Relaxed structures: R-3m CdCN2(01-12) on P21 HfZrO4(001) [ferroelectric hafnia (100)]

3 cells of CdCN2(01-12) on 2 of HfZrO4(001), with [01-1-1] along [100]; the film is strained by −4.4% and −4.5% in the plane and +5.8% along its normal. The learned potential PET-MAD placed the film on the substrate, for up to three pairs of terminations. DFT then relaxed up to 6 Å on each side of the interface, with the rest of the substrate held and the rest of the film rigid, and the same atoms of each slab alone.

The interface (21 C, 21 Cd, 16 Hf, 42 N, 64 O and 16 Zr atoms), relaxed in r2SCAN+rVV10:
180
Lattice="5.0394 0 0 0 10.1206 0 0 0 56" pbc="T T F"
O 5.006 1.251 7.362
O 5.006 6.311 7.362
O 2.551 3.938 7.537
O 2.551 8.998 7.537
Zr 3.819 2.526 8.32
Zr 3.819 7.587 8.32
Zr 1.22 0.051 8.47
Zr 1.22 5.111 8.47
O 2.286 1.614 9.173
O 2.286 6.674 9.173
O 4.958 3.786 9.443
O 4.958 8.847 9.443
O 4.916 1.265 9.967
O 4.916 6.325 9.967
O 2.312 4.186 10.291
O 2.312 9.246 10.291
Hf 1.201 2.529 10.898
Hf 1.201 7.589 10.898
Hf 3.86 0.02 11.215
Hf 3.86 5.081 11.215
O 2.828 1.747 11.791
O 2.828 6.807 11.791
O 0.189 3.791 12.201
O 0.189 8.852 12.201
O 0.182 1.266 12.517
O 0.182 6.327 12.517
O 2.894 4.362 13.004
O 2.894 9.422 13.004
Zr 3.859 2.51 13.534
Zr 3.859 7.57 13.534
Zr 1.175 5.04 13.865
Zr 1.175 10.1 13.865
O 2.14 1.832 14.395
O 2.14 6.892 14.395
O 4.842 3.784 14.938
O 4.842 8.844 14.938
O 4.833 1.252 15.108
O 4.833 6.313 15.108
O 2.173 4.335 15.633
O 2.173 9.395 15.633
Hf 1.164 2.516 16.155
Hf 1.164 7.576 16.155
Hf 3.871 5.046 16.491
Hf 3.871 10.106 16.491
O 2.862 1.805 17.013
O 2.862 6.865 17.013
O 0.202 3.782 17.538
O 0.202 8.843 17.538
O 0.193 1.254 17.708
O 0.193 6.314 17.708
O 2.895 4.362 18.251
O 2.895 9.422 18.251
Zr 3.86 2.51 18.781
Zr 3.86 7.57 18.781
Zr 1.176 5.04 19.111
Zr 1.176 10.1 19.111
O 2.141 1.832 19.642
O 2.141 6.892 19.642
O 4.843 3.784 20.185
O 4.843 8.844 20.185
O 4.834 1.252 20.354
O 4.834 6.313 20.354
O 2.174 4.335 20.88
O 2.174 9.395 20.88
Hf 1.165 2.516 21.402
Hf 1.165 7.576 21.402
Hf 3.872 5.046 21.737
Hf 3.872 10.106 21.737
O 2.863 1.805 22.259
O 2.863 6.865 22.259
O 0.195 3.792 22.726
O 0.183 8.847 22.726
O 0.171 6.299 23.043
O 0.154 1.249 23.1
O 2.883 4.299 23.486
O 2.854 9.36 23.481
Zr 3.831 2.556 24.096
Zr 3.845 7.597 24.05
Zr 1.204 5.007 24.343
Zr 1.215 10.102 24.39
O 2.217 6.737 24.883
O 2.252 1.672 24.976
O 0.095 3.606 25.276
O 5.021 8.754 25.28
O 4.846 6.193 25.854
O 4.949 1.102 26.107
O 2.451 9.145 26.137
O 2.562 4.048 26.16
Hf 1.238 7.579 26.6
Hf 1.29 2.547 26.752
Hf 3.839 5.112 27.221
Hf 3.796 10.02 27.264
O 2.314 6.363 27.648
O 2.46 1.324 27.761
O 0.238 3.823 27.936
O 0.134 8.558 27.93
N 3.996 5.843 29.508
N 3.59 9.629 29.529
N 3.845 2.621 30.033
Cd 0.192 7.686 30.042
C 2.927 5.934 30.144
Cd 0.367 4.246 30.239
C 2.573 9.501 30.191
Cd 0.116 0.926 30.494
C 2.755 2.578 30.537
N 1.879 6.017 30.752
N 1.552 9.335 30.85
N 1.616 2.553 31.024
N 4.716 7.639 32.44
N 4.787 4.363 32.641
N 4.746 0.867 32.751
C 3.69 7.646 33.111
Cd 1.208 5.997 33.17
Cd 1.151 9.295 33.246
C 3.668 0.872 33.329
Cd 1.162 2.631 33.286
C 3.731 4.34 33.258
N 2.667 7.656 33.794
N 2.589 0.882 33.902
N 2.667 4.313 33.87
N 0.657 2.553 35.566
N 0.657 5.926 35.566
N 0.657 9.3 35.566
Cd 2.131 0.938 36.191
C 4.648 2.622 36.193
Cd 2.131 4.311 36.191
C 4.648 5.996 36.193
Cd 2.131 7.685 36.191
C 4.648 9.37 36.193
N 3.599 2.691 36.819
N 3.599 6.064 36.819
N 3.599 9.438 36.819
N 1.788 0.866 38.551
N 1.788 4.239 38.551
N 1.788 7.613 38.551
C 0.74 0.936 39.178
Cd 3.262 2.624 39.176
C 0.74 4.309 39.178
Cd 3.262 5.998 39.176
C 0.74 7.683 39.178
Cd 3.262 9.372 39.176
N 4.73 1.004 39.804
N 4.73 4.377 39.804
N 4.73 7.751 39.804
N 2.919 2.553 41.536
N 2.919 5.926 41.536
N 2.919 9.3 41.536
Cd 4.393 0.938 42.161
C 1.871 2.622 42.163
Cd 4.393 4.311 42.161
C 1.871 5.996 42.163
Cd 4.393 7.685 42.161
C 1.871 9.37 42.163
N 0.822 2.691 42.789
N 0.822 6.064 42.789
N 0.822 9.438 42.789
N 3.904 0.962 44.486
N 3.904 4.335 44.486
N 3.904 7.709 44.486
C 2.835 0.962 45.08
Cd 0.301 2.648 45.137
C 2.835 4.335 45.08
Cd 0.301 6.021 45.137
C 2.835 7.709 45.08
Cd 0.301 9.395 45.137
N 1.77 0.962 45.678
N 1.77 4.336 45.678
N 1.77 7.709 45.678
N 4.955 2.651 47.551
N 4.955 6.025 47.551
N 4.955 9.398 47.551
Cd 1.412 0.964 47.993
Cd 1.412 4.337 47.993
Cd 1.412 7.711 47.993
C 3.843 2.65 48.095
C 3.843 6.023 48.095
C 3.843 9.397 48.095
N 2.753 2.647 48.631
N 2.753 6.021 48.631
N 2.753 9.394 48.631

The strained slab of R-3m CdCN2(01-12) alone (21 C, 21 Cd and 42 N atoms), relaxed in r2SCAN+rVV10:
84
Lattice="5.0394 0 0 0 10.1206 0 0 0 32" pbc="T T F"
N 3.822 2.597 6.525
N 3.822 5.97 6.525
N 3.822 9.344 6.525
C 2.741 2.597 7.083
C 2.741 5.971 7.083
C 2.741 9.344 7.083
Cd 0.133 0.91 7.171
Cd 0.133 4.284 7.171
Cd 0.133 7.657 7.171
N 1.634 2.598 7.641
N 1.634 5.971 7.641
N 1.634 9.345 7.641
N 4.799 0.91 9.478
N 4.799 4.283 9.478
N 4.799 7.657 9.478
Cd 1.231 2.597 10.038
Cd 1.231 5.971 10.038
Cd 1.231 9.345 10.038
C 3.738 0.909 10.089
C 3.738 4.283 10.089
C 3.738 7.657 10.089
N 2.674 0.91 10.694
N 2.674 4.283 10.694
N 2.674 7.657 10.694
N 0.702 2.553 12.389
N 0.702 5.926 12.389
N 0.702 9.3 12.389
Cd 2.176 0.938 13.015
C 4.693 2.623 13.016
Cd 2.176 4.312 13.015
C 4.693 5.996 13.016
Cd 2.176 7.685 13.015
C 4.693 9.37 13.016
N 3.644 2.691 13.643
N 3.644 6.064 13.643
N 3.644 9.438 13.643
N 1.833 0.866 15.374
N 1.833 4.24 15.374
N 1.833 7.613 15.374
C 0.785 0.936 16.001
Cd 3.308 2.625 16
C 0.785 4.31 16.001
Cd 3.308 5.998 16
C 0.785 7.683 16.001
Cd 3.308 9.372 16
N 4.776 1.004 16.628
N 4.776 4.378 16.628
N 4.776 7.751 16.628
N 2.965 2.553 18.359
N 2.965 5.926 18.359
N 2.965 9.3 18.359
Cd 4.439 0.938 18.985
C 1.916 2.623 18.986
Cd 4.439 4.312 18.985
C 1.916 5.996 18.986
Cd 4.439 7.685 18.985
C 1.916 9.37 18.986
N 0.867 2.691 19.613
N 0.867 6.064 19.613
N 0.867 9.438 19.613
N 3.95 0.962 21.31
N 3.95 4.335 21.31
N 3.95 7.709 21.31
C 2.881 0.962 21.904
C 2.881 4.335 21.904
C 2.881 7.709 21.904
Cd 0.347 2.648 21.96
Cd 0.347 6.022 21.96
Cd 0.347 9.395 21.96
N 1.815 0.962 22.501
N 1.815 4.336 22.501
N 1.815 7.709 22.501
N 5.001 2.651 24.374
N 5.001 6.025 24.374
N 5.001 9.399 24.374
Cd 1.458 0.964 24.817
Cd 1.458 4.338 24.817
Cd 1.458 7.711 24.817
C 3.889 2.65 24.918
C 3.889 6.024 24.918
C 3.889 9.397 24.918
N 2.798 2.647 25.455
N 2.798 6.021 25.455
N 2.798 9.394 25.455

The interface (21 C, 21 Cd, 16 Hf, 42 N, 64 O and 16 Zr atoms), relaxed in r2SCAN+rVV10:
180
Lattice="5.0394 0 0 0 10.1206 0 0 0 56" pbc="T T F"
O 0.007 1.216 7.359
O 0.007 6.276 7.359
O 2.485 3.902 7.549
O 2.485 8.962 7.549
Hf 1.207 2.496 8.288
Hf 1.207 7.556 8.288
Hf 3.809 0.032 8.471
Hf 3.809 5.092 8.471
O 2.71 1.572 9.155
O 2.71 6.633 9.155
O 0.101 3.769 9.396
O 0.101 8.83 9.396
O 0.096 1.246 9.942
O 0.096 6.306 9.942
O 2.776 4.206 10.284
O 2.776 9.267 10.284
Zr 3.832 2.51 10.899
Zr 3.832 7.57 10.899
Zr 1.189 0.005 11.19
Zr 1.189 5.065 11.19
O 2.172 1.769 11.78
O 2.172 6.83 11.78
O 4.861 3.786 12.213
O 4.861 8.846 12.213
O 4.843 1.26 12.518
O 4.843 6.321 12.518
O 2.172 4.335 12.996
O 2.172 9.395 12.996
Hf 1.163 2.516 13.518
Hf 1.163 7.576 13.518
Hf 3.87 5.046 13.854
Hf 3.87 10.106 13.854
O 2.861 1.805 14.376
O 2.861 6.865 14.376
O 0.201 3.782 14.901
O 0.201 8.843 14.901
O 0.192 1.254 15.071
O 0.192 6.314 15.071
O 2.894 4.362 15.614
O 2.894 9.422 15.614
Zr 3.859 2.51 16.144
Zr 3.859 7.57 16.144
Zr 1.175 5.04 16.474
Zr 1.175 10.1 16.474
O 2.14 1.832 17.005
O 2.14 6.892 17.005
O 4.842 3.784 17.548
O 4.842 8.844 17.548
O 4.833 1.252 17.717
O 4.833 6.313 17.717
O 2.173 4.335 18.243
O 2.173 9.395 18.243
Hf 1.164 2.516 18.765
Hf 1.164 7.576 18.765
Hf 3.871 5.046 19.1
Hf 3.871 10.106 19.1
O 2.862 1.805 19.622
O 2.862 6.865 19.622
O 0.202 3.782 20.148
O 0.202 8.843 20.148
O 0.193 1.254 20.318
O 0.193 6.314 20.318
O 2.895 4.362 20.86
O 2.895 9.422 20.86
Zr 3.86 2.51 21.391
Zr 3.86 7.57 21.391
Zr 1.176 5.04 21.721
Zr 1.176 10.1 21.721
O 2.141 1.832 22.252
O 2.141 6.892 22.252
O 4.851 3.788 22.737
O 4.865 8.845 22.733
O 4.872 1.244 23.116
O 4.855 6.291 23.058
O 2.194 4.28 23.464
O 2.216 9.342 23.469
Hf 1.185 7.603 24.02
Hf 1.204 2.567 24.051
Hf 3.844 5.002 24.363
Hf 3.833 10.104 24.406
O 2.75 1.667 24.941
O 2.781 6.718 24.86
O 5.026 3.631 25.3
O 0.069 8.765 25.289
O 0.151 6.185 25.814
O 0.031 1.081 26.06
O 2.567 4.109 26.103
O 2.643 9.193 26.098
Zr 3.779 7.568 26.599
Zr 3.733 2.534 26.749
Zr 1.174 5.062 27.16
Zr 1.207 9.982 27.206
O 2.637 6.393 27.624
O 2.484 1.359 27.724
O 4.871 8.556 27.947
O 4.788 3.805 27.96
N 1.056 5.818 29.537
N 1.491 9.581 29.518
N 1.232 2.602 30.051
Cd 4.881 7.659 30.063
C 2.132 5.905 30.159
C 2.507 9.466 30.184
Cd 4.706 4.219 30.273
Cd 4.983 0.887 30.505
C 2.325 2.546 30.549
N 3.19 5.986 30.755
N 3.525 9.313 30.853
N 3.466 2.506 31.031
N 0.346 7.609 32.46
N 0.275 4.331 32.663
N 0.327 0.831 32.763
C 1.374 7.615 33.129
Cd 3.854 5.966 33.181
C 1.404 0.839 33.343
Cd 3.907 2.595 33.298
C 1.336 4.307 33.275
Cd 3.915 9.265 33.256
N 2.399 7.625 33.809
N 2.482 0.851 33.916
N 2.402 4.278 33.881
N 4.412 2.52 35.579
N 4.412 5.894 35.579
N 4.412 9.267 35.579
Cd 2.938 0.905 36.204
C 0.421 2.59 36.206
Cd 2.938 4.279 36.204
C 0.421 5.964 36.206
Cd 2.938 7.652 36.204
C 0.421 9.337 36.206
N 1.47 2.658 36.832
N 1.47 6.032 36.832
N 1.47 9.405 36.832
N 3.281 0.833 38.563
N 3.281 4.207 38.563
N 3.281 7.58 38.563
C 4.329 0.903 39.19
Cd 1.807 2.592 39.189
C 4.329 4.277 39.19
Cd 1.807 5.966 39.189
C 4.329 7.65 39.19
Cd 1.807 9.339 39.189
N 0.339 0.971 39.817
N 0.339 4.345 39.817
N 0.339 7.718 39.817
N 2.15 2.52 41.548
N 2.15 5.894 41.548
N 2.15 9.267 41.548
Cd 0.675 0.905 42.174
C 3.198 2.59 42.175
Cd 0.675 4.279 42.174
C 3.198 5.964 42.175
Cd 0.675 7.652 42.174
C 3.198 9.337 42.175
N 4.247 2.658 42.802
N 4.247 6.032 42.802
N 4.247 9.405 42.802
N 1.164 0.929 44.499
N 1.164 4.303 44.499
N 1.164 7.676 44.499
C 2.233 0.929 45.093
Cd 4.768 2.615 45.15
C 2.233 4.303 45.093
Cd 4.768 5.989 45.15
C 2.233 7.676 45.093
Cd 4.768 9.362 45.15
N 3.299 0.929 45.69
N 3.299 4.303 45.69
N 3.299 7.677 45.69
N 0.114 2.619 47.563
N 0.114 5.992 47.563
N 0.114 9.366 47.563
Cd 3.657 0.931 48.006
Cd 3.657 4.305 48.006
Cd 3.657 7.678 48.006
C 1.226 2.617 48.107
C 1.226 5.991 48.107
C 1.226 9.364 48.107
N 2.316 2.615 48.644
N 2.316 5.988 48.644
N 2.316 9.362 48.644
